Relaxed structures from a DFT study of these cases:
- an O vacancy with added S near the interface of amorphous Al2O3 on amorphous InGaZnO4
- an O vacancy near the interface of amorphous Al2O3 on amorphous InGaZnO4

They can include metastable forms and reference structures, such as a clean host or a free molecule. Learned potentials proposed many of the starting structures, and made any amorphous part.

A periodic cell (Al52Ga20In20O157SZn20), relaxed in HSE06:
270
Lattice="11 0 0 0 11 0 0 0 25.6374" pbc="T T T"
O 0.261 9.892 0.231
Ga 8.297 3.711 0.297
O 7.576 9.447 0.254
In 2.59 3.96 0.481
Zn 6.876 0.206 0.643
Zn 3.546 0.547 0.678
O 5.713 7.181 0.658
Ga 5.699 5.3 1.073
O 8.99 5.29 1.054
In 10.953 6.117 1.129
In 3.596 7.517 1.074
O 1.399 7.692 1.121
In 9.41 9.066 1.077
O 5.849 3.218 1.178
O 3.846 5.394 1.305
O 3.075 2.222 1.63
O 9.069 2.663 1.633
Zn 10.984 2.882 1.613
O 3.352 9.802 1.591
O 0.382 0.948 1.73
Zn 1.474 9.638 1.8
O 0.91 4.477 2.188
O 5.791 0.291 2.309
O 9.684 7.498 2.531
Ga 5.833 2.099 2.569
O 8.832 10.514 2.576
O 6.419 5.573 2.863
Zn 8.469 5.752 2.901
Ga 10.397 0.291 3.116
O 4.365 7.716 3.081
Ga 2.902 2.039 3.426
In 4.335 9.902 3.445
Zn 8.868 2.834 3.542
O 0.445 9.714 3.478
O 1.139 6.721 3.732
O 7.168 2.029 3.845
O 4.649 2.691 3.891
Ga 10.797 7.958 3.937
Zn 5.046 4.696 3.995
Ga 1.394 4.877 3.957
O 2.977 0.38 4.149
In 7.47 10.922 4.244
O 1.687 3.016 4.333
O 9.306 4.541 4.263
Zn 2.954 7.133 4.282
In 6.093 7.363 4.288
O 6.079 9.428 4.438
O 10.116 1.442 4.523
O 3.257 5.191 4.579
Zn 1.652 10.195 4.979
O 7.944 6.952 5.066
O 3.043 8.873 5.104
Ga 5.784 2.424 5.507
O 6.226 4.231 5.547
Zn 0.151 2.878 5.596
O 10.697 8.125 5.729
O 8.782 10.123 5.68
O 0.878 4.877 5.881
O 6.706 0.954 6.047
In 8.28 5.043 5.961
O 5.119 6.863 6.125
In 2.819 4.038 6.358
O 4.199 2.352 6.578
In 8.746 8.248 6.647
In 9.818 0.509 6.741
Zn 0.356 6.54 6.675
O 0.891 10.758 6.684
In 3.98 8.372 6.89
Zn 2.817 0.933 7.013
O 1.535 2.485 7.095
O 9.752 2.602 7.069
O 4.258 10.464 7.282
Zn 5.67 5.431 7.395
O 9.474 6.294 7.36
O 1.86 7.699 7.523
O 7.47 4.495 7.822
O 7.082 8.843 7.834
Ga 0.872 9.263 7.777
In 6.508 10.872 7.763
O 4.024 4.521 8.007
O 8.487 0.491 8.439
O 10.159 9.025 8.41
Ga 4.431 2.746 8.53
In 8.094 2.636 8.589
O 6.094 1.947 8.702
In 0.236 2.986 8.665
Zn 8.624 5.587 9.006
O 4.267 8.406 9.007
O 3.36 1.217 9.125
O 2.03 9.81 9.23
Ga 3.959 10.313 9.15
O 5.947 6.148 9.335
O 10.964 1.086 9.456
Zn 2.382 7.803 9.515
O 9.549 3.889 9.633
In 6.32 8.194 9.654
O 1.762 3.787 9.803
O 5.728 10.441 9.866
Zn 1.659 0.506 10.031
Ga 9.975 8.104 10.006
O 0.525 7.163 10.176
O 8.372 7.164 10.191
O 4.501 3.442 10.411
Ga 4.742 5.29 10.383
In 9.391 0.319 10.503
Zn 6.103 1.387 10.615
O 8.021 1.852 10.733
O 3.19 6.437 10.672
In 1.317 5.459 10.957
Ga 2.854 2.934 11.109
O 9.796 9.445 11.329
O 2.084 1.379 11.667
In 9.247 3.261 11.787
Zn 7.502 6.428 11.914
O 3.359 9.281 11.86
O 0.007 4.334 12.025
Ga 4.198 7.492 12.04
O 5.919 8.405 11.991
O 5.251 5.899 12.092
O 5.134 1.147 12.232
O 7.715 4.574 12.179
Zn 5.03 10.248 12.35
O 10.106 1.278 12.534
O 2.57 4.181 12.465
Ga 0.907 1.131 13.053
Ga 9.834 8.817 13.112
O 8.285 7.724 13.236
O 0.545 8.032 13.396
Ga 2.256 9.028 13.352
Al 0.955 4.048 13.468
Zn 4.085 4.942 13.507
O 3.227 7.327 13.579
Ga 5.772 1.95 13.717
O 7.621 2.232 13.823
O 5.569 3.75 13.89
Al 7.352 4.125 13.873
Ga 6.692 8.416 13.886
O 1.347 10.606 13.905
O 6.242 10.181 14.082
O 1.095 2.5 14.219
O 1.41 5.374 14.424
S 9.6 4.275 14.511
O 9.481 9.947 14.513
In 9.146 1.101 14.754
Al 0.754 6.928 14.825
O 7.181 5.565 14.981
O 3.093 9.286 15.083
O 5.636 7.639 15.259
O 5.215 1.403 15.412
O 4.019 5.717 15.395
Al 3.64 7.567 15.421
O 10.198 7.227 15.551
Al 1.86 10.39 15.699
Al 6.13 10.91 15.702
Al 8.676 6.287 15.78
O 2.959 3.394 15.852
Al 5.68 5.697 15.956
Al 9.739 8.933 16.005
Al 1.284 2.505 16.091
Al 2.32 5.087 16.061
O 1.977 7.024 16.073
O 7.786 0.266 16.226
O 10.429 1.888 16.233
O 8.108 8.123 16.206
O 2.122 0.976 16.303
Al 4.477 2.74 16.44
O 0.365 9.633 16.398
O 0.617 4.177 16.6
Al 9.803 3.549 16.766
O 5.67 4.049 16.777
O 5.512 9.744 16.831
Al 6.479 8.172 16.956
O 8.02 2.762 17.223
O 8.816 5.123 17.166
O 4.015 7.696 17.337
O 6.508 6.361 17.433
Al 7.225 4.278 17.616
O 2.651 10.127 17.676
Al 7.874 1.119 17.79
O 4.208 1.88 17.942
O 2.556 5.202 17.855
Al 4.159 9.339 17.877
Al 0.885 9.53 18.117
Al 2.549 1.002 18.173
O 1.431 2.451 18.166
Al 2.681 6.891 18.25
Al 1.103 4.29 18.471
O 10.159 3.406 18.596
O 1.317 7.927 18.639
O 10.113 9.03 18.598
O 6.452 0.521 18.66
O 6.773 8.492 18.716
O 9.308 0.769 18.76
O 0.801 0.128 18.924
Al 10.849 1.77 18.876
O 0.038 5.687 18.882
Al 7.166 6.753 19.149
O 7.412 4.684 19.335
Al 9.395 4.99 19.271
Al 10.636 7.373 19.305
O 8.889 6.768 19.396
Al 5.063 1.473 19.481
O 4.54 9.339 19.639
Al 9.461 10.261 19.684
Al 6.367 9.943 19.805
O 3.298 0.821 19.904
O 3.433 6.749 19.899
O 1.839 4.214 20.279
O 5.926 6.366 20.366
O 5.93 2.772 20.458
O 7.968 10.186 20.534
O 0.414 1.845 20.593
Al 4.812 7.734 20.721
Al 0.956 0.119 20.795
Al 6.112 4.598 20.783
O 5.539 0.33 20.897
O 2.052 9.698 20.89
O 9.737 4.66 20.992
Al 2.916 5.451 20.965
O 0.054 7.42 21.032
Al 3.736 10.42 20.975
O 10.408 10.32 21.13
O 6.183 8.764 21.447
Al 1.321 3.014 21.462
O 4.333 4.556 21.614
Al 6.559 1.64 21.809
Al 0.044 5.732 21.828
Al 1.637 8.107 21.766
O 3.616 8.214 22.009
O 1.827 6.247 22.112
Al 7.568 9.593 22.145
O 8.223 2.312 22.245
O 7.149 4.825 22.308
Al 8.818 4.149 22.406
O 2.681 2.415 22.499
O 0.992 0.359 22.605
O 0.483 3.98 22.641
O 3.849 10.9 22.778
Al 4.121 3.357 22.902
Al 10.578 10.176 22.91
O 6.98 0.088 23.021
O 9.024 9.041 23.016
O 5.586 2.382 23.126
O 9.798 5.893 23.138
Al 2.456 0.826 23.326
O 0.725 8.769 23.286
O 5.022 6.425 23.642
Al 4.149 7.896 23.632
Al 6.568 5.739 23.715
Al 5.339 10.816 23.731
Al 9.286 7.427 23.774
Al 8.664 1.672 23.854
O 9.958 0.493 24.196
O 9.297 3.499 24.181
O 7.583 7.132 24.199
O 5.375 9.111 24.247
Al 0.081 3.92 24.313
O 4.052 3.474 24.674
O 2.84 8.05 24.773
O 2.134 0.539 24.992
Al 5.704 2.644 25.013
Al 1.044 8.365 25.016
O 6.69 4.588 25.102
O 5.182 0.802 25.213
O 7.488 1.939 25.181
O 1.002 5.107 25.216
Al 6.568 8.199 25.193
O 0.534 2.555 25.33
O 10.253 7.645 25.256
Al 0.415 0.73 25.49

A periodic cell (Al52Ga20In20O157SZn20), relaxed in HSE06:
270
Lattice="11 0 0 0 11 0 0 0 25.6374" pbc="T T T"
O 7.581 9.456 0.239
O 0.275 9.904 0.226
Ga 8.312 3.74 0.299
In 2.592 3.959 0.473
O 5.706 7.183 0.639
Zn 6.922 0.222 0.675
Zn 3.553 0.561 0.687
Ga 5.695 5.303 1.064
O 8.98 5.322 1.069
In 3.59 7.518 1.071
O 1.402 7.707 1.128
In 9.418 9.08 1.051
O 5.844 3.23 1.174
In 10.953 6.134 1.154
O 3.843 5.394 1.293
O 3.066 2.233 1.639
O 9.097 2.685 1.616
Zn 0.008 2.894 1.618
O 3.349 9.819 1.593
O 0.396 0.959 1.722
Zn 1.47 9.653 1.813
O 0.914 4.492 2.197
O 5.819 0.304 2.345
O 9.66 7.535 2.523
O 8.8 10.573 2.482
Ga 5.818 2.127 2.576
O 6.389 5.577 2.855
Zn 8.444 5.804 2.916
Ga 10.364 0.308 3.076
O 4.309 7.709 3.072
Ga 2.853 2.055 3.435
Zn 8.864 2.88 3.517
O 0.407 9.737 3.473
In 4.28 9.9 3.466
O 1.077 6.736 3.729
O 7.173 2.081 3.82
O 4.608 2.697 3.885
Ga 10.753 7.991 3.945
Zn 4.993 4.706 3.973
Ga 1.362 4.893 3.974
O 2.925 0.387 4.132
In 7.376 10.938 4.133
O 9.309 4.574 4.26
Zn 2.896 7.139 4.269
In 6.03 7.351 4.275
O 1.643 3.032 4.358
O 6.03 9.408 4.422
O 10.118 1.473 4.477
O 3.218 5.204 4.59
O 7.9 6.939 5.009
Zn 1.61 10.219 4.995
O 2.982 8.876 5.091
Ga 5.695 2.449 5.512
O 6.169 4.247 5.526
O 8.734 10.121 5.517
Zn 0.129 2.978 5.652
O 10.626 8.162 5.737
O 6.555 0.918 5.938
O 0.861 4.937 5.899
In 8.248 5.043 5.944
O 5.06 6.879 6.117
In 2.785 4.085 6.412
In 9.764 0.583 6.495
O 4.136 2.379 6.606
In 8.651 8.276 6.563
Zn 0.282 6.581 6.701
O 0.825 10.791 6.682
In 3.887 8.361 6.893
O 9.719 2.644 7.019
Zn 2.734 0.979 7.08
O 1.487 2.556 7.158
O 4.161 10.45 7.279
Zn 5.64 5.439 7.369
O 9.395 6.356 7.353
O 1.757 7.759 7.534
In 6.375 10.866 7.666
O 7.423 4.489 7.776
O 7.043 8.858 7.791
Ga 0.801 9.342 7.84
O 4.016 4.539 8.044
O 8.412 0.494 8.156
In 8.072 2.624 8.519
Ga 4.395 2.744 8.581
O 10.095 9.151 8.551
O 6.071 1.94 8.685
In 0.22 3.042 8.773
Zn 8.571 5.556 8.988
O 4.194 8.384 9.002
O 3.316 1.194 9.117
Ga 3.891 10.286 9.165
O 5.894 6.153 9.288
O 1.965 9.803 9.289
O 10.956 1.112 9.483
Zn 2.29 7.734 9.509
O 9.449 3.858 9.594
In 6.278 8.182 9.618
O 1.781 3.919 9.819
O 5.705 10.41 9.788
In 9.336 0.012 9.99
Ga 9.924 8.005 10.032
Zn 1.629 0.51 10.113
O 0.442 7.039 10.133
O 8.298 7.12 10.17
Ga 4.653 5.293 10.306
O 4.452 3.441 10.424
Zn 6.153 1.284 10.575
O 8.101 1.589 10.616
O 3.14 6.438 10.699
Ga 2.778 2.995 11.15
In 1.211 5.459 11.202
O 9.697 9.417 11.261
O 2.12 1.384 11.707
In 9.203 2.946 11.791
O 0.105 3.664 11.841
O 3.374 9.327 11.846
Zn 7.466 6.326 11.883
O 5.288 5.891 12.018
Ga 4.187 7.492 11.984
O 5.892 8.417 11.954
O 5.22 1.13 12.216
O 7.835 4.484 12.177
Zn 5.037 10.25 12.366
O 2.593 4.151 12.58
O 10.123 1.194 12.834
Ga 0.949 1.204 13.12
Ga 9.763 8.918 13.055
O 8.271 7.716 13.178
O 0.756 5.736 13.257
O 0.542 8.326 13.319
Ga 2.291 9.123 13.348
Al 0.773 4.003 13.425
Zn 4.17 4.896 13.444
O 3.25 7.336 13.528
Ga 5.835 1.935 13.703
O 7.683 2.217 13.804
Ga 6.673 8.379 13.821
O 5.643 3.738 13.891
Al 7.428 4.089 13.862
O 1.526 10.729 13.982
O 6.243 10.141 14.087
O 1.183 2.573 14.306
Al 0.699 6.943 14.457
O 9.457 9.93 14.537
S 9.664 4.229 14.561
In 9.233 1.085 14.793
O 7.269 5.533 14.973
O 3.058 9.185 15.137
O 5.696 7.593 15.255
O 5.275 1.38 15.405
O 4.091 5.665 15.38
O 10.244 7.215 15.388
Al 3.599 7.469 15.354
O 1.917 6.665 15.668
Al 1.915 10.391 15.74
Al 6.173 10.876 15.699
Al 8.767 6.263 15.754
O 3.059 3.382 15.912
Al 5.758 5.693 15.925
Al 9.818 8.884 15.938
Al 1.367 2.508 16.127
O 7.814 0.275 16.233
Al 2.471 5.03 16.215
O 10.516 1.888 16.338
O 8.222 8.064 16.263
O 2.192 0.975 16.357
O 0.402 9.616 16.413
Al 4.578 2.706 16.454
O 0.749 4.222 16.543
Al 9.859 3.549 16.778
O 5.743 4.038 16.77
O 5.551 9.686 16.822
Al 6.582 8.154 16.94
O 8.086 2.766 17.25
O 8.877 5.131 17.177
O 3.886 7.643 17.293
O 6.531 6.353 17.439
Al 7.282 4.284 17.616
O 2.693 10.114 17.698
Al 7.912 1.116 17.795
Al 4.18 9.277 17.844
O 4.275 1.869 17.962
O 2.614 5.223 17.96
Al 0.922 9.529 18.133
Al 2.606 1 18.196
O 1.507 2.484 18.186
Al 2.742 6.881 18.421
Al 1.127 4.295 18.517
O 10.252 3.438 18.588
O 1.351 7.902 18.604
O 6.493 0.503 18.662
O 6.821 8.481 18.712
O 10.18 9.038 18.665
O 9.344 0.778 18.773
Al 10.899 1.766 18.828
O 0.85 0.144 18.913
O 0.073 5.703 18.887
Al 7.203 6.746 19.152
O 7.458 4.68 19.34
Al 9.434 5.002 19.279
Al 10.666 7.381 19.321
O 8.923 6.771 19.42
Al 5.107 1.449 19.498
O 4.576 9.296 19.625
Al 9.49 10.276 19.702
Al 6.402 9.93 19.794
O 3.341 0.802 19.922
O 3.473 6.751 20.015
O 1.846 4.249 20.335
O 5.959 6.354 20.365
O 5.971 2.757 20.471
O 7.995 10.185 20.54
O 0.442 1.857 20.571
Al 0.982 0.134 20.79
Al 6.153 4.585 20.786
Al 4.875 7.733 20.774
O 5.578 0.301 20.901
O 2.057 9.693 20.876
O 9.777 4.656 20.997
O 0.115 7.406 21.039
Al 3.76 10.378 20.985
Al 2.947 5.441 21.061
O 10.431 10.347 21.145
Al 1.327 3.009 21.479
O 6.234 8.746 21.46
O 4.375 4.536 21.637
Al 6.597 1.623 21.818
Al 0.084 5.729 21.849
Al 1.663 8.123 21.794
O 3.655 8.294 22.02
O 1.867 6.268 22.189
Al 7.601 9.601 22.153
O 8.252 2.317 22.257
O 7.177 4.826 22.311
Al 8.848 4.157 22.412
O 2.699 2.42 22.501
O 1.02 0.378 22.599
O 0.504 3.985 22.662
O 3.878 10.916 22.784
Al 4.151 3.329 22.909
Al 10.606 10.197 22.918
O 7.011 0.09 23.033
O 9.056 9.049 23.023
O 5.609 2.351 23.137
O 9.815 5.901 23.135
Al 2.482 0.831 23.328
O 0.751 8.793 23.294
O 5.042 6.458 23.588
Al 4.166 7.928 23.642
Al 6.58 5.75 23.706
Al 5.364 10.84 23.747
Al 9.299 7.432 23.776
Al 8.685 1.686 23.869
O 9.986 0.512 24.201
O 9.315 3.515 24.194
O 7.595 7.14 24.198
Al 0.095 3.937 24.331
O 5.388 9.131 24.255
O 4.071 3.469 24.674
O 2.849 8.055 24.775
O 2.154 0.547 24.991
Al 5.723 2.641 25.024
Al 1.054 8.374 25.022
O 6.694 4.6 25.096
O 5.206 0.807 25.242
O 7.507 1.951 25.191
O 1.004 5.129 25.232
Al 6.576 8.207 25.19
O 0.572 2.572 25.334
O 10.27 7.651 25.252
Al 0.437 0.744 25.491

A periodic cell (Al52Ga20In20O158Zn20), relaxed in r2SCAN:
270
Lattice="11 0 0 0 11 0 0 0 25.6374" pbc="T T T"
O 7.552 9.483 0.202
O 0.267 9.922 0.18
Ga 8.259 3.747 0.311
In 2.538 3.952 0.504
O 5.659 7.174 0.607
Zn 3.557 0.578 0.727
Zn 6.983 0.262 0.757
O 8.933 5.338 1.041
In 9.395 9.109 1.041
Ga 5.661 5.297 1.063
In 3.549 7.527 1.104
O 1.369 7.732 1.117
O 5.831 3.241 1.157
In 10.919 6.149 1.175
O 3.808 5.394 1.296
O 9.052 2.68 1.612
Zn 10.961 2.897 1.649
O 0.362 0.967 1.716
O 3.05 2.221 1.691
O 3.295 9.881 1.668
Zn 1.419 9.668 1.807
O 0.907 4.484 2.172
O 5.792 0.342 2.373
O 8.718 10.658 2.394
O 9.611 7.549 2.503
Ga 5.78 2.175 2.59
O 6.378 5.58 2.833
Zn 8.407 5.832 2.909
Ga 10.29 0.344 3.068
O 4.282 7.742 3.085
O 0.323 9.753 3.433
Ga 2.835 2.088 3.496
Zn 8.859 2.94 3.53
In 4.22 9.939 3.555
O 1.048 6.763 3.679
O 7.143 2.18 3.836
O 4.587 2.765 3.901
Ga 10.689 7.984 3.947
Zn 4.984 4.771 3.986
Ga 1.305 4.92 3.967
In 7.335 10.976 4.135
O 9.362 4.64 4.222
Zn 2.87 7.168 4.309
In 6.03 7.383 4.287
O 2.906 0.488 4.405
O 1.591 3.061 4.378
O 10.078 1.533 4.454
O 3.187 5.238 4.544
O 5.986 9.443 4.493
O 7.93 6.984 4.994
Zn 1.484 10.145 4.975
O 2.949 8.91 5.121
O 8.77 10.138 5.428
Ga 5.762 2.52 5.495
O 6.183 4.338 5.558
Zn 0.153 3.033 5.726
O 10.678 8.221 5.738
O 6.522 0.929 5.91
O 0.846 4.991 5.9
In 8.316 5.09 5.955
O 5.003 6.897 6.094
In 2.804 4.201 6.405
In 9.758 0.625 6.461
Zn 2.795 0.992 6.641
O 4.167 2.462 6.581
In 8.661 8.343 6.579
Zn 0.306 6.633 6.731
O 0.832 10.871 6.655
In 3.924 8.425 6.944
O 9.783 2.706 7.078
O 1.596 2.615 7.231
Zn 5.668 5.482 7.336
O 9.43 6.412 7.366
O 4.084 10.569 7.351
O 1.784 7.789 7.537
In 6.342 10.932 7.688
O 7.498 4.513 7.817
O 6.998 8.916 7.782
Ga 0.836 9.402 7.794
O 8.415 0.521 8.118
O 3.979 4.623 8.082
In 8.13 2.658 8.542
Ga 4.41 2.782 8.512
O 10.114 9.179 8.485
O 6.088 1.974 8.589
In 0.343 3.08 8.841
Zn 8.623 5.598 8.995
O 4.179 8.451 9.088
O 5.911 6.24 9.171
Ga 3.836 10.378 9.238
O 1.937 9.84 9.29
O 3.349 1.377 9.448
Zn 2.283 7.695 9.487
O 10.877 1.215 9.635
In 6.329 8.233 9.662
O 9.611 3.95 9.761
O 5.639 10.531 9.86
Ga 10.042 8.038 9.961
In 9.268 10.995 9.978
O 0.48 6.957 10.144
O 8.404 7.182 10.149
Zn 1.515 0.475 10.152
Ga 4.691 5.347 10.198
O 4.601 3.499 10.325
Zn 6.117 1.424 10.52
O 1.568 3.69 10.527
O 8.067 1.66 10.573
O 3.073 6.381 10.714
Ga 3.106 2.636 11.109
O 9.949 9.437 11.24
In 1.176 5.515 11.466
In 9.231 3.006 11.702
O 2.129 1.179 11.806
Ga 4.187 7.587 11.85
O 5.304 6.033 11.869
Zn 8.175 6.3 11.899
O 5.856 8.576 11.876
O 3.303 9.346 11.863
O 7.692 4.486 11.972
O 5.256 1.305 12.228
Zn 4.988 10.395 12.264
O 10.037 1.24 12.707
O 3.529 3.416 12.796
O 10.136 5.61 12.987
Ga 9.873 8.816 12.974
Ga 0.832 1.003 13.05
O 8.287 7.815 13.106
O 0.548 7.882 13.198
Zn 4.35 5.167 13.262
Ga 2.208 8.932 13.32
O 3.351 7.271 13.469
O 9.713 4.279 13.551
O 1.544 5.095 13.567
Ga 6.627 8.416 13.633
Ga 5.793 2.282 13.654
Al 7.694 4.245 13.725
O 7.724 2.419 13.84
Al 2.255 3.533 13.913
O 1.268 10.479 13.944
O 6.212 10.179 13.997
O 5.841 4.112 14.072
O 1.073 2.363 14.245
Al 0.482 6.422 14.321
O 9.544 9.866 14.449
In 9.086 0.97 14.628
O 7.603 5.516 14.957
O 5.832 7.502 15.128
O 3.011 9.135 15.092
O 5.212 1.496 15.289
Al 3.489 7.408 15.312
O 4.059 5.668 15.397
O 10.181 7.053 15.403
O 2.943 3.409 15.635
Al 5.838 5.522 15.592
O 1.781 6.657 15.592
Al 6.064 10.922 15.575
Al 1.836 10.309 15.688
Al 9.883 8.807 15.837
O 7.711 0.3 16.134
O 10.291 1.937 16.133
Al 1.088 2.386 16.08
Al 2.346 5.076 16.149
Al 8.647 6.425 16.051
O 2.06 0.934 16.287
Al 4.506 2.741 16.39
O 0.587 4.153 16.428
O 8.27 8.195 16.352
O 0.369 9.566 16.441
O 5.684 4.035 16.738
O 5.472 9.683 16.692
Al 6.536 8.157 16.804
Al 9.777 3.473 16.891
O 8.93 5.032 17.13
O 3.856 7.608 17.244
O 8.024 2.76 17.257
O 6.723 6.292 17.262
Al 7.222 4.302 17.58
Al 7.851 1.08 17.729
O 2.659 10.1 17.659
Al 4.151 9.249 17.789
O 4.164 1.905 17.882
O 2.534 5.155 17.885
Al 2.53 0.962 18.148
O 1.391 2.444 18.098
Al 0.905 9.491 18.155
Al 2.729 6.826 18.378
Al 1.083 4.249 18.546
O 6.412 0.48 18.577
O 10.201 3.372 18.647
O 1.339 7.844 18.57
O 6.701 8.444 18.609
O 9.3 0.739 18.717
O 10.198 9.014 18.728
O 0.823 0.132 18.917
Al 10.846 1.719 18.927
O 0.031 5.65 18.877
Al 7.163 6.747 19.079
O 7.445 4.666 19.304
Al 9.383 4.974 19.308
O 8.89 6.758 19.338
Al 10.655 7.347 19.31
Al 5.05 1.449 19.437
O 4.514 9.271 19.581
Al 6.336 9.898 19.741
Al 9.449 10.248 19.699
O 3.301 0.799 19.86
O 3.437 6.692 19.973
O 1.836 4.191 20.302
O 5.909 6.325 20.27
O 5.934 2.74 20.416
O 7.933 10.141 20.482
O 0.428 1.839 20.607
Al 4.825 7.698 20.743
Al 0.954 0.105 20.817
O 5.527 0.283 20.833
Al 6.11 4.568 20.758
O 2.023 9.672 20.837
O 9.742 4.65 21.009
O 0.08 7.381 21.027
Al 3.735 10.379 20.954
Al 2.915 5.409 21.05
O 10.37 10.385 21.155
O 6.193 8.704 21.399
Al 1.314 2.999 21.509
O 4.345 4.509 21.607
Al 6.547 1.6 21.799
Al 1.635 8.107 21.789
Al 0.045 5.727 21.879
O 3.61 8.262 21.992
Al 7.547 9.573 22.12
O 8.208 2.306 22.237
O 1.838 6.243 22.169
O 7.135 4.834 22.272
Al 8.793 4.148 22.417
O 2.685 2.401 22.494
O 1.022 0.34 22.611
O 0.493 3.996 22.666
O 3.864 10.9 22.761
Al 4.122 3.336 22.922
Al 10.562 10.193 22.933
O 6.943 0.065 22.974
O 9.01 9.041 22.996
O 5.58 2.357 23.114
O 9.767 5.902 23.139
Al 2.481 0.818 23.343
O 0.716 8.774 23.269
O 4.982 6.416 23.51
Al 4.13 7.899 23.628
Al 6.533 5.746 23.687
Al 9.248 7.433 23.785
Al 5.334 10.816 23.771
Al 8.672 1.705 23.865
O 9.964 0.523 24.182
O 9.287 3.513 24.169
O 7.54 7.142 24.177
O 5.359 9.1 24.222
Al 0.062 3.961 24.343
O 4.03 3.456 24.683
O 2.824 8.065 24.766
O 2.159 0.575 25.01
Al 5.694 2.632 25.02
Al 1.027 8.372 25.012
O 6.658 4.585 25.054
O 5.184 0.802 25.244
O 7.482 1.943 25.177
O 0.967 5.174 25.215
O 10.233 7.666 25.24
Al 6.549 8.218 25.198
O 0.553 2.594 25.337
Al 0.432 0.761 25.498
